Relaxed structures: Ti3TaC2N2

Biaxial strain was applied to Ti3TaC2N2 in the (10-10) plane. Positive strain is tensile. Indices refer to the conventional cell of the ordered crystal (R-3m). The atoms and the rest of the lattice relaxed, so that the only stress is the imposed one.

Ti3TaC2N2 (R-3m), +0.75% biaxial strain in the (10-10) plane, relaxed in PBEsol (VASP):
{"group": "C2/m", "cell": {"a": 5.243, "b": 3.063, "c": 10.12, "beta": 99.86}, "sites": [["C", "4i", 0.1222, 0, 0.3679], ["N", "4i", 0.1267, 0.5, 0.8797], ["Ta", "2d", 0, 0.5, 0.5], ["Ti", "2a", 0, 0, 0], ["Ti", "4i", 0.2479, 0.5, 0.2454]]}

Ti3TaC2N2 (R-3m), +1.5% biaxial strain in the (10-10) plane, relaxed in PBEsol (VASP):
{"group": "C2/m", "cell": {"a": 5.221, "b": 3.086, "c": 10.19, "beta": 99.68}, "sites": [["C", "4i", 0.1218, 0, 0.3682], ["N", "4i", 0.1269, 0.5, 0.8796], ["Ta", "2d", 0, 0.5, 0.5], ["Ti", "2a", 0, 0, 0], ["Ti", "4i", 0.2473, 0.5, 0.2457]]}

Ti3TaC2N2 (R-3m), +2.25% biaxial strain in the (10-10) plane, relaxed in PBEsol (VASP):
{"group": "C2/m", "cell": {"a": 5.2, "b": 3.109, "c": 10.26, "beta": 99.52}, "sites": [["C", "4i", 0.1213, 0, 0.3684], ["N", "4i", 0.1271, 0.5, 0.8796], ["Ta", "2d", 0, 0.5, 0.5], ["Ti", "2a", 0, 0, 0], ["Ti", "4i", 0.2466, 0.5, 0.246]]}

Ti3TaC2N2 (R-3m), +2.25% biaxial strain in the (10-10) plane, other dimensions held, relaxed in PBEsol (VASP):
{"group": "C2/m", "cell": {"a": 5.266, "b": 3.109, "c": 10.27, "beta": 99.84}, "sites": [["C", "4i", 0.1217, 0, 0.3687], ["N", "4i", 0.127, 0.5, 0.8796], ["Ta", "2d", 0, 0.5, 0.5], ["Ti", "2a", 0, 0, 0], ["Ti", "4i", 0.2471, 0.5, 0.2462]]}
